Relaxed structures from a DFT study of CH2CHCHCH adsorbed on Ru(10-11)

They can include metastable forms and reference structures, such as a clean host or a free molecule. Learned potentials proposed many of the starting structures, and made any amorphous part.

A slab (C4H5Ru56), relaxed in rev-vdW-DF2 with the first 28 atoms held:
65
Lattice="9.7555 0 0 -4.8777 9.4871 0 0 0 22.5" pbc="T T F"
Ru 3.493 0 6
Ru 8.371 1.355 6
Ru 3.493 2.711 6
Ru -1.385 4.066 6
Ru 3.493 5.421 6
Ru -1.385 6.777 6
Ru 3.493 8.132 6
Ru 0.866 0 6.343
Ru 5.743 1.355 6.343
Ru 0.866 2.711 6.343
Ru 5.744 4.066 6.343
Ru 0.866 5.421 6.343
Ru 5.744 6.777 6.343
Ru 0.866 8.132 6.343
Ru 7.241 0 8.058
Ru 2.363 1.355 8.058
Ru 7.241 2.711 8.058
Ru 2.363 4.066 8.058
Ru -2.515 5.421 8.058
Ru 2.363 6.777 8.058
Ru -2.515 8.132 8.058
Ru 4.614 0 8.401
Ru -0.264 1.355 8.401
Ru 4.614 2.711 8.401
Ru -0.264 4.066 8.401
Ru 4.614 5.421 8.401
Ru -0.264 6.777 8.401
Ru 4.614 8.132 8.401
Ru 6.098 1.371 10.148
Ru 6.104 6.786 10.134
Ru 1.231 0.003 10.154
Ru 1.206 2.718 10.153
Ru 6.097 4.076 10.15
Ru 1.234 5.436 10.16
Ru 1.235 8.129 10.16
Ru 8.347 0.006 10.484
Ru 3.473 1.362 10.477
Ru 8.349 2.713 10.496
Ru 3.471 4.074 10.498
Ru -1.4 5.436 10.482
Ru 3.492 6.763 10.459
Ru -1.394 8.134 10.491
Ru 5.023 0.006 12.141
Ru 0.133 1.352 12.145
Ru 5.004 2.744 12.15
Ru 0.141 4.06 12.141
Ru 5.033 5.439 12.142
Ru 4.97 8.134 12.128
Ru 0.153 6.771 12.191
Ru 7.242 1.421 12.422
Ru 2.342 2.706 12.42
Ru 7.224 4.072 12.422
Ru 2.387 5.385 12.438
Ru 2.35 0.024 12.46
Ru -2.546 6.779 12.492
Ru 2.388 8.195 12.487
C 0.962 8.83 13.904
C 0.449 7.49 14.242
C -2.104 8.021 14.215
C -0.959 7.115 14.305
H -1.791 9.12 14.287
H 1.317 9.485 14.719
H -1.139 6.185 14.853
H 1.09 6.851 14.869
H -2.918 7.825 14.921

A slab (C4H5Ru56), relaxed in rev-vdW-DF2 with the first 28 atoms held:
65
Lattice="9.7555 0 0 -4.8777 9.4871 0 0 0 22.5" pbc="T T F"
Ru 3.493 0 6
Ru 8.371 1.355 6
Ru 3.493 2.711 6
Ru -1.385 4.066 6
Ru 3.493 5.421 6
Ru -1.385 6.777 6
Ru 3.493 8.132 6
Ru 0.866 0 6.343
Ru 5.743 1.355 6.343
Ru 0.866 2.711 6.343
Ru 5.744 4.066 6.343
Ru 0.866 5.421 6.343
Ru 5.744 6.777 6.343
Ru 0.866 8.132 6.343
Ru 7.241 0 8.058
Ru 2.363 1.355 8.058
Ru 7.241 2.711 8.058
Ru 2.363 4.066 8.058
Ru -2.515 5.421 8.058
Ru 2.363 6.777 8.058
Ru -2.515 8.132 8.058
Ru 4.614 0 8.401
Ru -0.264 1.355 8.401
Ru 4.614 2.711 8.401
Ru -0.264 4.066 8.401
Ru 4.614 5.421 8.401
Ru -0.264 6.777 8.401
Ru 4.614 8.132 8.401
Ru 6.096 1.37 10.148
Ru 6.089 4.068 10.118
Ru 1.216 5.428 10.143
Ru 1.225 8.141 10.136
Ru 1.208 0.003 10.15
Ru 1.233 2.717 10.157
Ru 6.107 6.777 10.155
Ru 8.351 0.007 10.491
Ru 3.469 1.354 10.484
Ru -1.393 2.724 10.485
Ru 3.48 4.078 10.49
Ru -1.398 5.415 10.515
Ru 3.466 6.785 10.48
Ru -1.397 8.125 10.489
Ru 5.013 0.01 12.142
Ru 0.145 1.35 12.142
Ru 5.042 2.724 12.138
Ru 4.987 5.429 12.132
Ru 4.999 8.138 12.14
Ru 0.13 4.035 12.184
Ru 0.134 6.777 12.2
Ru 7.223 1.355 12.423
Ru 2.398 2.653 12.429
Ru 2.362 8.19 12.419
Ru -2.535 9.483 12.421
Ru 2.413 5.415 12.462
Ru -2.537 6.814 12.454
Ru 7.21 4.079 12.561
C 0.614 5.521 13.732
H 1.678 5.626 14.23
C -2.498 5.447 14.302
C -0.112 4.47 14.38
H -2.021 6.486 14.353
C -1.552 4.373 14.523
H 6.338 5.41 14.892
H 0.463 3.772 15.002
H 7.867 3.547 15.157

A slab (C4H5Ru56), relaxed in rev-vdW-DF2 with the first 28 atoms held:
65
Lattice="9.7555 0 0 -4.8777 9.4871 0 0 0 22.5" pbc="T T F"
Ru 3.493 0 6
Ru 8.371 1.355 6
Ru 3.493 2.711 6
Ru -1.385 4.066 6
Ru 3.493 5.421 6
Ru -1.385 6.777 6
Ru 3.493 8.132 6
Ru 0.866 0 6.343
Ru 5.743 1.355 6.343
Ru 0.866 2.711 6.343
Ru 5.744 4.066 6.343
Ru 0.866 5.421 6.343
Ru 5.744 6.777 6.343
Ru 0.866 8.132 6.343
Ru 7.241 0 8.058
Ru 2.363 1.355 8.058
Ru 7.241 2.711 8.058
Ru 2.363 4.066 8.058
Ru -2.515 5.421 8.058
Ru 2.363 6.777 8.058
Ru -2.515 8.132 8.058
Ru 4.614 0 8.401
Ru -0.264 1.355 8.401
Ru 4.614 2.711 8.401
Ru -0.264 4.066 8.401
Ru 4.614 5.421 8.401
Ru -0.264 6.777 8.401
Ru 4.614 8.132 8.401
Ru 1.222 0.011 10.133
Ru 1.226 2.71 10.14
Ru 6.099 6.787 10.147
Ru 6.108 1.349 10.163
Ru 6.096 4.083 10.158
Ru 1.207 5.43 10.152
Ru 1.226 8.139 10.156
Ru 3.497 1.356 10.491
Ru 8.35 2.725 10.479
Ru 3.475 4.072 10.474
Ru -1.411 5.422 10.498
Ru 3.47 6.793 10.494
Ru -1.401 8.145 10.499
Ru 3.479 9.477 10.477
Ru 0.131 1.357 12.138
Ru 5.029 2.734 12.143
Ru 0.135 4.061 12.144
Ru 4.984 5.466 12.141
Ru 0.138 6.756 12.141
Ru 5.033 8.148 12.147
Ru 0.141 9.466 12.221
Ru 2.334 2.734 12.406
Ru 2.339 5.41 12.418
Ru -2.539 6.774 12.42
Ru 2.384 8.082 12.433
Ru 2.325 0.016 12.459
Ru 7.296 1.353 12.497
Ru 7.246 4.123 12.466
C 6.138 2.62 13.849
C 4.021 0.318 14.213
C 5.469 0.205 14.351
H 3.624 1.317 14.436
H 6.574 3.511 14.397
C 6.372 1.356 14.489
H -1.418 8.975 14.667
H 0.963 8.772 14.821
H 7.119 1.294 15.291

A slab (C4H5Ru56), relaxed in rev-vdW-DF2 with the first 28 atoms held:
65
Lattice="9.7555 0 0 -4.8777 9.4871 0 0 0 22.5" pbc="T T F"
Ru 3.493 0 6
Ru 8.371 1.355 6
Ru 3.493 2.711 6
Ru -1.385 4.066 6
Ru 3.493 5.421 6
Ru -1.385 6.777 6
Ru 3.493 8.132 6
Ru 0.866 0 6.343
Ru 5.743 1.355 6.343
Ru 0.866 2.711 6.343
Ru 5.744 4.066 6.343
Ru 0.866 5.421 6.343
Ru 5.744 6.777 6.343
Ru 0.866 8.132 6.343
Ru 7.241 0 8.058
Ru 2.363 1.355 8.058
Ru 7.241 2.711 8.058
Ru 2.363 4.066 8.058
Ru -2.515 5.421 8.058
Ru 2.363 6.777 8.058
Ru -2.515 8.132 8.058
Ru 4.614 0 8.401
Ru -0.264 1.355 8.401
Ru 4.614 2.711 8.401
Ru -0.264 4.066 8.401
Ru 4.614 5.421 8.401
Ru -0.264 6.777 8.401
Ru 4.614 8.132 8.401
Ru 1.225 0.019 10.147
Ru 1.234 2.723 10.139
Ru 6.125 1.352 10.159
Ru 6.111 4.077 10.16
Ru 1.222 5.42 10.156
Ru 6.096 6.779 10.157
Ru 1.213 8.152 10.161
Ru 8.356 0.001 10.473
Ru 3.49 1.364 10.486
Ru -1.402 2.731 10.482
Ru 3.483 4.069 10.477
Ru -1.394 5.446 10.467
Ru 3.463 6.791 10.485
Ru -1.405 8.143 10.49
Ru 0.157 1.365 12.134
Ru 0.151 4.083 12.136
Ru 5.022 5.437 12.133
Ru 0.124 6.769 12.143
Ru 4.997 8.152 12.143
Ru 4.987 2.717 12.16
Ru 0.119 9.475 12.168
Ru 2.342 5.448 12.425
Ru -2.541 6.784 12.428
Ru 2.35 8.112 12.421
Ru -2.554 9.475 12.418
Ru 7.313 1.327 12.509
Ru 2.346 2.716 12.475
Ru 7.236 4.113 12.519
C 5.11 1.686 14.143
C 7.392 2.846 14.104
C 4.154 2.778 14.157
H 4.669 0.67 14.306
H 3.1 2.467 14.422
C 6.527 1.789 14.508
H -1.448 2.976 14.7
H 4.436 3.709 14.657
H 6.877 1.081 15.274

A slab (C4H5Ru56), relaxed in rev-vdW-DF2 with the first 28 atoms held:
65
Lattice="9.7555 0 0 -4.8777 9.4871 0 0 0 22.5" pbc="T T F"
Ru 3.493 0 6
Ru 8.371 1.355 6
Ru 3.493 2.711 6
Ru -1.385 4.066 6
Ru 3.493 5.421 6
Ru -1.385 6.777 6
Ru 3.493 8.132 6
Ru 0.866 0 6.343
Ru 5.743 1.355 6.343
Ru 0.866 2.711 6.343
Ru 5.744 4.066 6.343
Ru 0.866 5.421 6.343
Ru 5.744 6.777 6.343
Ru 0.866 8.132 6.343
Ru 7.241 0 8.058
Ru 2.363 1.355 8.058
Ru 7.241 2.711 8.058
Ru 2.363 4.066 8.058
Ru -2.515 5.421 8.058
Ru 2.363 6.777 8.058
Ru -2.515 8.132 8.058
Ru 4.614 0 8.401
Ru -0.264 1.355 8.401
Ru 4.614 2.711 8.401
Ru -0.264 4.066 8.401
Ru 4.614 5.421 8.401
Ru -0.264 6.777 8.401
Ru 4.614 8.132 8.401
Ru 1.222 0.01 10.145
Ru 6.1 1.365 10.131
Ru 1.236 2.719 10.144
Ru 6.092 6.784 10.148
Ru 6.105 4.075 10.166
Ru 1.203 5.423 10.155
Ru 1.209 8.145 10.173
Ru 8.348 0.001 10.485
Ru 3.5 1.355 10.492
Ru 8.344 2.702 10.482
Ru 3.485 4.072 10.477
Ru -1.408 5.421 10.499
Ru 3.471 6.785 10.489
Ru -1.403 8.136 10.499
Ru 0.153 1.36 12.135
Ru 0.132 4.059 12.145
Ru 4.999 8.151 12.146
Ru 4.993 2.688 12.157
Ru 4.985 5.446 12.153
Ru 0.129 6.766 12.153
Ru 0.135 9.478 12.196
Ru 2.327 0.007 12.417
Ru 2.334 2.724 12.417
Ru 2.339 5.415 12.424
Ru -2.542 6.822 12.415
Ru 2.368 8.077 12.433
Ru 7.313 1.341 12.483
Ru 7.262 4.146 12.52
C 5.578 1.574 13.768
H 4.971 0.677 14.146
C 6.747 1.85 14.549
C 7.321 3.184 14.628
C 6.568 4.396 14.567
H 5.478 4.337 14.671
H -1.421 3.23 15.039
H 7.018 5.285 15.017
H 7.121 1.102 15.26
